Relaxed structures from a DFT study of an interstitial O2 molecule in amorphous In-Ga oxide (In:Ga = 2:1)

They can include metastable forms and reference structures, such as a clean host or a free molecule. Learned potentials proposed many of the starting structures, and made any amorphous part.

A periodic cell (Ga24In48O110, net moment 2 μB), relaxed in r2SCAN:
182
Lattice="13.2524 0 0 0 13.2524 0 0 0 13.2524" pbc="T T T"
O 9.783 6.739 0.008
O 2.231 8.056 0.042
O 13.159 0.922 0.178
O 6.595 10.908 0.214
O 10.481 2.189 0.55
Ga 12.244 2.68 0.648
O 11.596 11.54 0.65
O 11.948 4.596 0.654
Ga 10.144 4.999 0.708
Ga 0.491 5.245 0.678
O 4.797 8.901 0.693
In 4.048 0.173 0.821
O 1.749 3.906 0.908
O 9.48 9.6 0.877
O 3.222 11.561 1.048
O 0.849 10.282 1.058
O 7.329 6.9 1.169
Ga 3.631 7.529 1.158
O 8.353 12.78 1.342
Ga 12.411 12.981 1.357
O 2.74 1.654 1.482
In 3.738 3.873 1.549
O 4.452 5.953 1.616
In 9.204 7.782 1.841
In 0.756 8.344 1.87
In 9.891 11.337 1.94
O 7.568 2.539 1.97
In 9.337 1.255 2.135
O 0.843 6.261 2.13
Ga 1.726 11.406 2.151
In 6.62 11.464 2.248
O 12.889 2.479 2.378
O 9.621 5.352 2.411
Ga 6.032 6.561 2.417
O 5.372 13.21 2.405
O 11.05 0.005 2.601
O 11.359 7.788 2.588
O 2.884 8.341 2.633
O 0.526 12.79 2.653
In 1.416 1.561 3.159
O 4.666 3.066 3.185
O 8.233 10.666 3.284
In 6.228 1.628 3.469
O 5.731 8.006 3.513
Ga 4.237 9.201 3.529
In 8.277 4.261 3.59
O 6.393 5.214 3.625
O 10.043 2.674 3.73
O 0.292 9.386 3.748
O 5.257 10.707 3.657
O 2.601 10.999 3.659
Ga 11.747 9.099 3.834
O 10.965 10.766 3.771
Ga 11.877 2.922 3.88
O 8.903 7.62 3.868
In 1.112 5.144 3.953
In 10.809 6.236 4.029
O 8.721 0.324 4.136
O 12.275 4.691 4.17
O 3.315 5.528 4.306
In 4.092 12.389 4.281
Ga 4.843 4.478 4.404
In 12.11 12.545 4.382
O 2.731 0.704 4.514
O 1.585 3.195 4.538
O 12.532 1.393 4.817
O 7.473 2.761 4.819
O 5.778 0.183 4.894
In 7.326 8.352 4.89
In 9.051 11.591 4.944
O 0.861 6.872 5.078
Ga 9.025 1.828 5.153
O 9.486 5.08 5.186
O 11.371 7.974 5.337
O 3.527 8.899 5.271
In 1.591 10.221 5.303
In 2.816 6.992 5.726
O 0.199 11.744 5.788
In 2.995 2.281 5.891
O 4.72 3.475 5.907
O 10.739 12.242 6.077
O 7.11 6.552 6.168
O 8.916 9.782 6.185
O 3.224 11.506 6.215
O 6.386 9.452 6.315
Ga 8.767 5.854 6.639
In 13.089 7.643 6.736
Ga 10.272 8.703 6.7
In 6.217 0.099 6.834
In 12.839 1.494 6.841
O 9.86 1.74 6.779
In 4.482 9.934 6.849
O 8.129 12.268 6.765
O 1.444 8.938 7.047
O 4.243 1.026 7.242
O 4.141 6.515 7.247
O 1.575 1.413 7.438
Ga 7.485 10.564 7.38
O 12.276 3.367 7.488
O 1.568 5.755 7.46
Ga 9.884 13.211 7.47
Ga 5.947 6.406 7.569
O 9.42 7.341 7.557
O 11.819 9.253 7.591
In 12.468 11.539 7.614
O 5.694 11.555 7.715
In 2.764 12.833 7.734
O 7.024 1.672 7.816
O 12.088 6.196 7.826
In 5.307 2.88 7.868
Ga 0.038 4.846 7.994
O 11.789 0.286 8.103
O 9.289 4.801 8.104
O 3.245 3.55 8.175
O 6.314 4.698 8.185
Ga 3.12 5.397 8.394
In 10.396 3.01 8.46
O 1.188 11.553 8.645
O 3.965 9.612 8.822
O 6.233 7.569 8.936
In 1.805 9.505 9.123
O 11.072 11.114 9.109
O 7.458 10.163 9.162
O 9.172 13.249 9.152
In 10.508 6.205 9.259
In 1.84 2.564 9.353
O 0.657 4.266 9.634
Ga 11.516 9.417 9.584
In 7.7 4.555 9.666
In 5.413 11.065 9.746
O 3.562 12.608 9.709
In 7.508 1.106 9.793
O 8.776 2.792 9.818
In 8.009 8.277 9.823
O 4.115 5.625 9.902
O 10.181 8.207 9.938
O 5.556 2.341 10.027
O 13.209 8.937 10.083
O 2.465 7.796 10.169
In 4.564 7.774 10.223
O 0.867 1.053 10.339
O 11.06 3.96 10.34
O 8.576 6.274 10.467
In 10.552 12.463 10.547
O 6.292 12.78 10.613
In 1.625 12.365 10.71
O 11.99 6.343 10.785
In 4.493 0.798 11.011
O 11.014 1.167 11.035
O 3.032 2.703 11.108
In 4.688 4.02 11.101
Ga 12.73 4.573 11.074
O 4.842 9.866 11.395
O 12.746 12.274 11.363
Ga 12.722 0.972 11.541
O 6.689 4.468 11.537
In 0.942 7.574 11.538
O 1.707 10.449 11.518
In 9.801 2.691 11.747
O 11.006 9.836 11.651
O 5.992 7.451 11.792
O 7.968 8.984 11.855
O 9.094 11.859 11.89
O 8.038 1.476 12.009
In 11.084 7.725 12.035
O 13.094 2.946 12.136
O 0.7 5.6 12.17
O 2.806 0.258 12.259
O 3.127 5.352 12.366
In 7.62 6.214 12.421
O 3.812 6.368 12.402
Ga 9.283 10.134 12.381
Ga 6.169 9.193 12.641
In 12.872 10.467 12.567
In 7.34 12.75 12.624
In 1.864 2.169 12.809
O 5.623 0.806 12.891
O 8.827 4.23 12.937
In 3.204 10.005 12.9
O 12.835 8.29 13.043
In 6.881 2.798 13.181
O 4.9 3.438 13.185

A periodic cell (Ga24In48O110, net moment 2 μB), relaxed in HSE06:
182
Lattice="13.2524 0 0 0 13.2524 0 0 0 13.2524" pbc="T T T"
O 9.792 6.747 0.009
O 2.278 8.066 0.057
O 13.149 0.919 0.199
O 6.582 10.943 0.218
O 10.475 2.196 0.564
Ga 12.24 2.673 0.652
O 11.941 4.587 0.664
Ga 10.136 4.998 0.699
Ga 0.478 5.245 0.672
O 4.817 8.927 0.676
O 11.582 11.546 0.666
In 4.045 0.172 0.811
O 1.774 3.936 0.887
O 9.456 9.614 0.907
O 3.189 11.575 1.026
O 0.817 10.269 1.106
O 7.337 6.874 1.162
Ga 3.678 7.557 1.168
O 8.369 12.795 1.33
Ga 12.403 12.981 1.374
O 2.747 1.665 1.458
In 3.756 3.881 1.525
O 4.468 5.966 1.606
In 9.194 7.782 1.836
In 0.821 8.338 1.898
O 7.559 2.527 1.957
In 9.884 11.349 1.955
In 9.337 1.257 2.138
O 0.829 6.26 2.133
Ga 1.719 11.412 2.154
In 6.617 11.48 2.243
O 12.896 2.482 2.382
O 9.61 5.334 2.405
Ga 6.049 6.55 2.421
O 5.368 13.214 2.391
O 11.049 0.008 2.618
O 11.314 7.782 2.598
O 2.918 8.348 2.639
O 0.529 12.8 2.651
In 1.427 1.571 3.127
O 4.67 3.079 3.162
O 8.232 10.725 3.281
In 6.218 1.631 3.452
O 5.744 8 3.514
In 8.269 4.257 3.581
O 6.387 5.207 3.634
Ga 4.258 9.19 3.563
O 5.239 10.718 3.634
O 10.045 2.673 3.728
O 2.584 11.007 3.667
Ga 11.749 9.099 3.815
O 0.301 9.33 3.769
O 10.978 10.768 3.766
Ga 11.877 2.923 3.876
O 8.865 7.614 3.855
In 1.105 5.141 3.957
In 10.796 6.23 4.012
O 8.726 0.334 4.141
O 12.269 4.694 4.161
O 3.31 5.529 4.313
In 4.081 12.386 4.276
Ga 4.827 4.469 4.402
In 12.087 12.56 4.401
O 2.735 0.708 4.474
O 1.593 3.19 4.518
O 12.507 1.403 4.84
O 7.472 2.756 4.791
O 5.75 0.201 4.88
In 7.314 8.315 4.915
In 9.034 11.606 4.951
Ga 9.027 1.838 5.148
O 0.876 6.833 5.12
O 9.477 5.081 5.166
O 11.368 7.981 5.321
O 3.527 8.882 5.291
In 1.582 10.225 5.303
In 2.823 6.97 5.746
O 0.17 11.722 5.782
In 2.99 2.249 5.868
O 4.685 3.467 5.908
O 10.713 12.252 6.073
O 7.112 6.539 6.194
O 8.903 9.789 6.18
O 3.214 11.508 6.218
O 6.371 9.465 6.29
Ga 8.775 5.844 6.624
In 13.071 7.666 6.712
Ga 10.275 8.728 6.673
In 6.202 0.088 6.809
In 12.852 1.535 6.845
O 9.834 1.765 6.791
In 4.475 9.942 6.849
O 8.105 12.265 6.758
O 1.423 8.947 7.041
O 4.229 1.014 7.22
O 4.154 6.479 7.245
O 1.579 1.419 7.438
Ga 7.471 10.564 7.365
O 12.277 3.393 7.495
O 1.597 5.726 7.487
O 9.45 7.334 7.494
Ga 9.895 13.239 7.461
Ga 5.951 6.38 7.594
O 11.806 9.276 7.578
In 12.49 11.56 7.625
O 5.677 11.559 7.706
In 2.77 12.83 7.747
O 6.989 1.644 7.814
O 12.12 6.228 7.837
In 5.299 2.865 7.86
Ga 0.049 4.866 8.015
O 11.801 0.298 8.062
O 9.307 4.821 8.112
O 3.27 3.526 8.235
O 6.319 4.675 8.209
Ga 3.146 5.369 8.404
In 10.405 3.034 8.468
O 1.204 11.544 8.653
O 3.959 9.622 8.81
O 6.234 7.572 8.933
In 1.807 9.488 9.108
O 7.425 10.158 9.144
O 9.184 13.244 9.142
In 10.478 6.292 9.192
O 11.161 11.129 9.155
In 1.834 2.561 9.38
O 0.645 4.252 9.648
Ga 11.539 9.409 9.578
In 7.723 4.557 9.673
In 5.415 11.079 9.733
O 3.558 12.616 9.714
In 7.511 1.101 9.774
O 8.77 2.786 9.8
O 4.125 5.627 9.917
In 7.978 8.303 9.865
O 10.151 8.259 9.897
O 5.551 2.32 10.023
O 13.222 8.867 10.053
O 2.503 7.83 10.203
In 4.585 7.78 10.221
O 0.869 1.042 10.353
O 11.089 3.808 10.376
O 8.555 6.299 10.453
In 10.532 12.45 10.552
O 6.3 12.785 10.604
In 1.633 12.351 10.727
O 11.844 6.26 10.767
In 4.502 0.79 11.015
O 11.011 1.095 11.123
O 3.037 2.713 11.119
In 4.712 3.998 11.069
Ga 12.7 4.552 11.075
O 4.855 9.896 11.386
O 12.793 12.251 11.404
O 6.697 4.475 11.519
O 1.708 10.437 11.542
Ga 12.733 0.938 11.568
In 1 7.619 11.574
In 9.805 2.66 11.747
O 11.022 9.791 11.681
O 6.008 7.484 11.778
O 7.971 9.02 11.867
O 9.093 11.838 11.887
O 8.027 1.48 11.997
In 11.124 7.692 12.038
O 13.124 2.943 12.165
O 0.61 5.659 12.167
O 2.815 0.271 12.252
O 3.056 5.372 12.333
In 7.611 6.216 12.408
O 3.821 6.291 12.384
Ga 9.313 10.126 12.405
Ga 6.181 9.226 12.628
In 12.866 10.467 12.61
In 7.351 12.756 12.62
In 1.869 2.182 12.804
O 5.619 0.801 12.885
O 8.833 4.225 12.918
In 3.231 10.017 12.887
O 12.862 8.294 13.031
In 6.888 2.801 13.172
O 4.925 3.473 13.167

A periodic cell (Ga24In48O110, charge -1, net moment 1 μB), relaxed in r2SCAN:
182
Lattice="13.2524 0 0 0 13.2524 0 0 0 13.2524" pbc="T T T"
O 13.032 0.902 0.007
O 9.812 6.679 0.006
O 6.581 10.924 0.192
O 10.515 2.017 0.552
O 11.634 11.462 0.628
Ga 12.235 2.653 0.684
Ga 10.057 4.929 0.732
Ga 0.499 5.051 0.699
In 4.097 0.262 0.772
O 4.853 9.068 0.835
O 11.835 4.519 0.851
Ga 3.807 7.524 0.944
O 9.469 9.518 0.916
O 1.133 10.21 0.898
O 3.294 11.654 1.044
O 2.698 1.755 1.196
O 7.351 6.925 1.163
O 8.366 12.752 1.27
Ga 12.382 12.991 1.308
In 3.691 3.927 1.509
O 4.553 5.96 1.472
O 7.55 2.519 1.95
In 9.206 7.701 1.891
In 0.807 8.349 1.935
In 9.874 11.297 1.898
O 0.683 6.332 2.01
In 9.311 1.2 2.131
O 1.618 3.965 2.064
Ga 1.747 11.465 2.066
In 6.588 11.435 2.223
O 12.765 2.221 2.399
O 9.521 5.383 2.415
Ga 6.049 6.553 2.4
O 2.913 8.269 2.426
O 5.386 13.219 2.362
O 0.525 12.785 2.535
O 11.291 7.751 2.619
O 11.014 13.162 2.555
In 1.515 1.884 3.014
O 4.592 3.05 3.167
O 8.224 10.684 3.243
In 6.168 1.637 3.441
Ga 4.216 9.168 3.412
In 8.221 4.193 3.514
O 5.717 7.978 3.513
O 6.366 5.183 3.589
O 5.218 10.694 3.618
O 2.574 10.962 3.579
O 9.988 2.672 3.655
O 0.241 9.427 3.692
In 1.105 5.114 3.823
Ga 11.698 9.074 3.836
O 10.937 10.749 3.769
Ga 11.826 2.899 3.864
O 8.875 7.597 3.935
O 8.747 0.315 4.126
O 12.229 4.664 4.131
In 10.746 6.196 4.092
In 4.044 12.39 4.195
O 2.748 0.798 4.307
O 3.316 5.518 4.274
In 12.112 12.554 4.334
Ga 4.824 4.465 4.39
O 7.418 2.725 4.795
O 1.377 3.154 4.798
O 5.688 0.208 4.869
O 12.283 1.377 4.881
In 9.057 11.566 4.915
O 0.874 6.853 5
In 7.276 8.26 4.952
Ga 9.007 1.852 5.114
O 9.396 4.952 5.155
O 3.495 8.88 5.172
In 1.569 10.241 5.246
O 11.364 7.981 5.349
In 2.815 6.95 5.702
O 0.208 11.793 5.748
In 2.968 2.279 5.843
O 4.675 3.501 5.917
O 3.203 11.534 6.128
O 10.739 12.215 6.084
O 6.962 6.49 6.182
O 8.92 9.838 6.25
O 6.373 9.452 6.322
Ga 8.6 5.686 6.583
In 13.111 7.652 6.667
O 8.076 12.343 6.661
In 6.173 0.194 6.797
In 12.863 1.596 6.802
O 9.807 1.837 6.761
Ga 10.271 8.736 6.767
In 4.441 9.93 6.774
O 1.452 8.968 6.976
O 4.174 1.105 7.226
O 9.353 7.233 7.243
Ga 9.889 0.057 7.348
O 4.081 6.602 7.299
Ga 7.444 10.656 7.322
O 1.544 1.42 7.527
O 1.505 5.872 7.495
O 11.879 9.345 7.541
O 12.319 3.425 7.605
O 5.65 11.607 7.623
In 12.456 11.581 7.583
Ga 5.869 6.444 7.669
In 2.757 12.835 7.673
O 6.912 1.778 7.809
O 12.07 6.287 7.83
In 5.193 3.023 7.927
O 11.754 0.367 8.054
O 9.29 4.765 8.117
Ga 0.025 4.952 8.083
O 6.405 4.742 8.16
O 3.178 3.751 8.284
In 10.46 3.014 8.53
Ga 3.012 5.661 8.586
O 1.203 11.567 8.592
O 3.925 9.689 8.769
O 9.032 0.037 8.977
In 10.318 6.441 9.023
O 6.149 7.708 8.967
In 1.805 9.45 9.059
O 7.45 10.334 9.138
O 9.997 8.518 9.322
O 11.389 11.139 9.334
In 1.799 2.613 9.355
Ga 11.587 9.348 9.626
O 3.62 12.676 9.61
O 0.685 4.384 9.743
In 7.705 4.565 9.723
In 7.935 8.422 9.743
In 5.377 11.116 9.672
In 7.452 1.226 9.753
O 2.476 7.506 9.792
O 8.854 2.825 9.877
O 4.33 5.678 9.892
O 13.24 8.67 10.046
O 5.606 2.488 10.074
O 8.471 6.416 10.359
In 4.528 7.806 10.354
In 10.053 12.223 10.352
O 6.308 12.819 10.544
O 0.822 1.129 10.584
O 11.439 3.211 10.579
In 1.785 12.243 10.646
O 11.422 5.946 10.677
In 4.549 0.864 10.954
O 3.088 2.624 11.05
Ga 12.657 4.503 11.12
In 4.641 4.157 11.246
O 1.972 10.229 11.224
O 10.823 0.627 11.25
Ga 12.568 0.481 11.448
O 4.92 9.884 11.35
O 13.116 11.99 11.442
In 1.23 7.5 11.479
O 6.72 4.566 11.59
O 11.02 9.352 11.655
In 9.867 2.452 11.805
O 8.03 1.395 11.948
O 7.89 8.761 11.882
O 8.948 11.485 11.854
O 2.799 5.366 11.988
O 5.715 7.405 12.055
O 2.923 0.081 12.158
O 0.095 5.893 12.256
In 11.503 7.278 12.257
In 7.584 6.397 12.361
Ga 9.338 9.787 12.383
In 1.766 1.863 12.537
In 12.849 10.321 12.607
In 7.335 12.7 12.58
O 0.288 3.377 12.688
Ga 6.128 9.212 12.691
O 5.664 0.832 12.838
O 2.761 7.979 12.777
O 8.87 4.06 12.917
In 3.24 10.091 12.891
In 6.939 2.84 13.135
O 13.109 8.307 13.078
O 4.941 3.435 13.213
O 2.44 4.977 13.189

A periodic cell (Ga24In48O110, charge -1, net moment 1 μB), relaxed in HSE06:
182
Lattice="13.2524 0 0 0 13.2524 0 0 0 13.2524" pbc="T T T"
O 13.04 0.899 0.029
O 9.807 6.676 0.003
O 6.579 10.941 0.192
O 10.531 1.992 0.548
O 11.592 11.511 0.629
Ga 12.237 2.659 0.691
Ga 10.046 4.929 0.719
Ga 0.5 5.064 0.698
In 4.09 0.255 0.766
O 11.828 4.52 0.833
O 4.845 9.082 0.795
O 9.437 9.532 0.921
O 1.082 10.227 0.919
Ga 3.824 7.54 0.966
O 3.248 11.665 1.029
O 2.707 1.761 1.185
O 7.349 6.908 1.151
O 8.377 12.767 1.256
Ga 12.365 13.014 1.338
In 3.712 3.933 1.492
O 4.565 5.971 1.476
O 7.554 2.509 1.946
In 9.192 7.705 1.877
In 0.88 8.344 1.891
In 9.862 11.307 1.905
O 0.672 6.34 2.018
In 9.311 1.205 2.133
O 1.645 3.985 2.064
Ga 1.723 11.468 2.08
In 6.582 11.452 2.214
O 5.385 13.225 2.348
O 12.785 2.231 2.403
O 9.512 5.363 2.406
Ga 6.062 6.546 2.408
O 2.953 8.273 2.464
O 11.253 7.741 2.61
O 0.493 12.767 2.558
O 11.002 13.174 2.585
In 1.54 1.925 3.005
O 4.618 3.064 3.141
O 8.218 10.733 3.236
In 6.174 1.639 3.428
In 8.228 4.2 3.53
O 5.737 7.982 3.51
Ga 4.237 9.164 3.45
O 6.374 5.188 3.606
O 5.2 10.712 3.596
O 2.556 10.984 3.594
O 9.999 2.669 3.664
O 0.271 9.367 3.676
O 10.954 10.739 3.747
In 1.114 5.117 3.822
Ga 11.724 9.068 3.795
Ga 11.838 2.892 3.869
O 8.848 7.592 3.912
In 10.76 6.188 4.046
O 8.734 0.327 4.127
O 12.238 4.661 4.113
In 4.029 12.4 4.191
O 2.756 0.817 4.28
O 3.329 5.521 4.279
In 12.103 12.556 4.346
Ga 4.824 4.455 4.386
O 5.674 0.218 4.848
O 7.43 2.727 4.779
O 1.41 3.166 4.788
O 12.298 1.382 4.9
In 9.046 11.582 4.909
In 7.278 8.249 4.958
Ga 9.014 1.852 5.113
O 9.421 4.98 5.146
O 0.893 6.807 5.058
O 3.501 8.876 5.198
In 1.56 10.232 5.242
O 11.387 7.983 5.319
In 2.833 6.944 5.702
O 0.173 11.745 5.746
In 2.969 2.264 5.841
O 4.672 3.484 5.908
O 3.192 11.541 6.128
O 10.716 12.223 6.063
O 7.016 6.497 6.216
O 8.909 9.827 6.212
O 6.36 9.458 6.294
Ga 8.666 5.722 6.584
O 8.058 12.32 6.649
In 13.103 7.659 6.668
Ga 10.285 8.751 6.695
In 6.165 0.164 6.767
In 12.853 1.599 6.821
O 9.802 1.841 6.771
In 4.441 9.956 6.769
O 1.421 8.981 6.984
O 4.165 1.077 7.193
Ga 9.903 0.061 7.347
O 4.11 6.528 7.265
O 9.415 7.258 7.257
Ga 7.437 10.64 7.303
O 1.529 1.406 7.536
O 1.537 5.824 7.537
O 11.847 9.344 7.542
O 12.304 3.424 7.613
O 5.645 11.604 7.62
In 12.467 11.565 7.594
Ga 5.893 6.409 7.668
In 2.754 12.829 7.682
O 6.897 1.725 7.801
O 12.104 6.293 7.849
In 5.216 2.977 7.905
O 11.764 0.333 8.027
O 9.306 4.8 8.131
Ga 0.034 4.941 8.103
O 6.388 4.71 8.194
O 3.197 3.651 8.263
In 10.449 3.045 8.536
Ga 3.071 5.527 8.511
O 1.206 11.57 8.603
O 3.93 9.697 8.744
O 9.037 0.023 8.969
In 10.345 6.461 9.038
O 6.158 7.668 8.967
In 1.812 9.465 9.075
O 7.422 10.296 9.109
O 11.377 11.141 9.331
In 1.796 2.577 9.369
O 9.995 8.496 9.415
Ga 11.577 9.356 9.632
O 3.611 12.69 9.61
In 7.453 1.211 9.741
O 0.668 4.325 9.748
In 7.714 4.569 9.731
In 7.931 8.414 9.749
In 5.375 11.119 9.662
O 8.839 2.82 9.857
O 4.275 5.656 9.887
O 2.487 7.605 9.888
O 5.602 2.467 10.065
O 13.233 8.705 10.055
In 4.529 7.798 10.313
O 8.46 6.413 10.372
In 10.063 12.238 10.353
O 6.306 12.818 10.534
O 0.821 1.114 10.607
O 11.393 3.263 10.586
O 11.45 5.977 10.682
In 1.79 12.246 10.662
In 4.556 0.857 10.955
O 3.087 2.625 11.049
Ga 12.659 4.51 11.133
O 10.851 0.641 11.221
In 4.651 4.138 11.229
O 2.013 10.256 11.225
O 4.915 9.899 11.33
Ga 12.581 0.454 11.49
In 1.213 7.548 11.51
O 13.126 11.97 11.466
O 6.719 4.577 11.582
O 11.002 9.376 11.688
In 9.867 2.439 11.804
O 8.933 11.494 11.826
O 8.024 1.399 11.937
O 7.869 8.775 11.879
O 2.84 5.385 12.026
O 5.685 7.423 12.027
O 2.929 0.101 12.153
O 0.116 5.901 12.257
In 7.538 6.418 12.347
In 11.483 7.297 12.255
Ga 9.313 9.805 12.389
In 1.772 1.872 12.538
In 7.335 12.708 12.578
O 0.287 3.373 12.695
Ga 6.113 9.241 12.66
In 12.791 10.335 12.655
O 5.657 0.819 12.833
O 8.875 4.022 12.921
O 2.627 8.014 12.941
In 3.23 10.092 12.895
In 6.951 2.837 13.135
O 13.07 8.322 13.077
O 4.965 3.445 13.202
O 2.455 4.965 13.181

A periodic cell (Ga24In48O110, charge -2), relaxed in r2SCAN:
182
Lattice="13.2524 0 0 0 13.2524 0 0 0 13.2524" pbc="T T T"
O 13.19 0.908 0.118
O 4.905 3.121 0.086
O 9.735 6.674 0.076
Ga 4.346 7.093 0.183
In 3.059 9.796 0.154
O 6.648 10.958 0.197
O 11.82 4.918 0.278
Ga 1.578 5.575 0.34
O 10.548 2.587 0.627
Ga 12.409 3.089 0.648
O 11.67 11.517 0.622
Ga 10.035 4.766 0.74
O 4.98 8.875 0.71
In 4.154 0.184 0.785
O 1.29 3.737 0.827
O 9.512 9.564 0.864
O 0.919 10.253 1.138
O 3.246 11.625 1.128
O 7.393 6.96 1.232
O 8.469 12.829 1.223
Ga 12.414 13.038 1.318
O 2.602 1.382 1.411
In 4.098 4.172 1.626
O 4.723 6.163 1.737
O 1.059 6.308 1.931
In 9.235 7.774 1.872
In 9.915 11.346 1.865
O 7.605 2.545 1.961
In 9.383 1.298 2.093
O 1.991 3.798 2.131
In 0.87 8.351 2.16
O 2.935 8.71 2.213
In 6.633 11.48 2.243
Ga 1.702 11.55 2.151
O 12.809 2.474 2.37
O 9.631 5.245 2.44
O 5.451 13.249 2.391
O 11.028 0.006 2.53
Ga 6.216 6.699 2.604
O 11.352 7.778 2.617
O 0.453 12.858 2.672
In 1.471 1.71 3.151
O 8.289 10.739 3.219
O 4.71 3.092 3.275
Ga 4.31 9.128 3.359
In 6.238 1.623 3.486
O 5.166 10.747 3.543
In 8.261 4.178 3.573
O 10.04 2.645 3.749
O 6.441 5.197 3.665
O 5.867 8.095 3.694
O 10.973 10.779 3.749
O 2.462 11.193 3.714
In 1.143 5.098 3.811
Ga 11.871 2.935 3.906
O 8.853 7.503 3.874
Ga 11.666 9.078 3.918
O 0.219 9.386 3.873
O 8.685 0.324 4.071
O 12.252 4.724 4.119
In 10.708 6.2 4.116
O 3.382 5.529 4.338
In 4.047 12.434 4.256
In 12.144 12.564 4.351
O 2.752 0.817 4.528
Ga 4.918 4.49 4.543
O 1.429 3.213 4.742
O 5.727 0.187 4.917
O 12.455 1.401 4.86
O 7.453 2.716 4.853
O 0.88 6.851 4.909
In 9.081 11.611 4.922
Ga 9.016 1.784 5.133
O 3.542 8.903 5.122
O 9.393 4.957 5.24
In 7.447 8.128 5.206
In 1.581 10.278 5.302
O 11.286 7.923 5.383
In 2.797 7.012 5.71
O 0.185 11.792 5.839
In 2.92 2.358 5.973
O 4.69 3.489 6.034
O 10.743 12.353 6.022
O 6.744 6.255 6.176
O 3.224 11.524 6.224
O 6.491 9.495 6.345
O 9.097 10.01 6.373
Ga 8.507 5.712 6.615
In 13.056 7.533 6.634
In 4.545 9.959 6.715
O 8.124 12.422 6.731
O 9.793 1.767 6.793
O 1.473 8.821 6.847
In 6.158 0.215 6.855
In 12.775 1.444 6.883
O 8.855 7.485 6.903
Ga 10.243 8.682 6.97
O 4.155 1.086 7.341
O 1.334 5.838 7.445
O 3.953 6.562 7.373
Ga 7.557 10.688 7.374
O 1.501 1.414 7.527
O 12.151 3.337 7.476
O 11.961 9.248 7.511
Ga 9.849 13.236 7.454
In 12.393 11.444 7.622
O 5.727 11.601 7.646
Ga 5.737 6.353 7.706
O 11.885 6.191 7.829
In 2.715 12.832 7.754
O 6.907 1.778 7.883
Ga 13.121 4.84 7.982
In 5.115 2.947 8.075
O 11.746 0.201 8.154
O 9.15 4.94 8.178
O 3.071 3.732 8.26
In 10.246 3.131 8.381
O 6.196 4.7 8.35
Ga 2.825 5.648 8.623
O 1.175 11.511 8.637
O 3.923 9.672 8.689
In 1.805 9.454 8.823
O 6.113 7.53 9.063
O 10.052 8.255 9.106
O 7.462 10.211 9.141
O 9.159 0.018 9.158
O 11.077 10.96 9.192
In 1.78 2.595 9.427
In 10.451 6.157 9.454
O 0.544 4.28 9.608
O 2.372 7.566 9.616
In 7.947 8.301 9.699
Ga 11.512 9.258 9.733
In 5.401 11.051 9.66
O 3.583 12.549 9.688
In 7.492 1.15 9.789
O 8.733 2.867 9.836
In 7.542 4.575 9.833
O 0.053 8.983 10.014
O 3.971 5.657 10.095
O 5.522 2.401 10.171
O 11.01 4.045 10.314
In 4.412 7.789 10.365
O 0.941 0.99 10.465
O 8.511 6.341 10.5
In 10.543 12.424 10.494
O 6.35 12.75 10.538
O 11.961 6.434 10.844
In 1.688 12.213 10.755
In 4.562 0.757 10.989
O 10.989 1.1 11.132
Ga 12.717 4.614 11.126
O 2.945 2.748 11.192
O 5.04 9.718 11.216
In 1.117 7.665 11.299
O 12.743 12.171 11.332
In 4.432 4.207 11.495
Ga 12.711 0.873 11.552
In 9.861 2.729 11.726
O 6.529 4.523 11.674
O 11.066 9.27 11.656
O 1.739 10.371 11.735
O 7.891 8.782 11.843
O 9.181 11.563 11.817
O 8.15 1.427 11.976
O 0.797 5.716 11.99
O 13.064 2.987 12.098
O 5.684 7.17 12.09
O 2.942 0.139 12.198
Ga 9.39 9.811 12.311
In 7.631 6.275 12.49
O 2.917 7.897 12.461
In 7.487 12.669 12.528
Ga 6.194 9.311 12.634
In 12.915 10.374 12.587
O 5.756 0.683 12.838
In 1.857 1.926 12.776
In 11.632 7.096 12.777
O 8.699 4.211 12.856
In 6.914 2.72 13.123
O 3.348 5.324 13.124
O 0.01 8.244 13.126
